Relaxed structures from a DFT study of VF2 (P42/mnm)

They can include metastable forms and reference structures, such as a clean host or a free molecule. Learned potentials proposed many of the starting structures, and made any amorphous part.

A crystal (VF2, net moment 6 μB), relaxed in rev-vdW-DF2:
{"group": "P4_2/mnm", "cell": {"a": 4.777, "c": 3.272}, "sites": [["F", "4f", 0.1933, 0.1933, 0], ["V", "2b", 0, 0, 0.5]]}
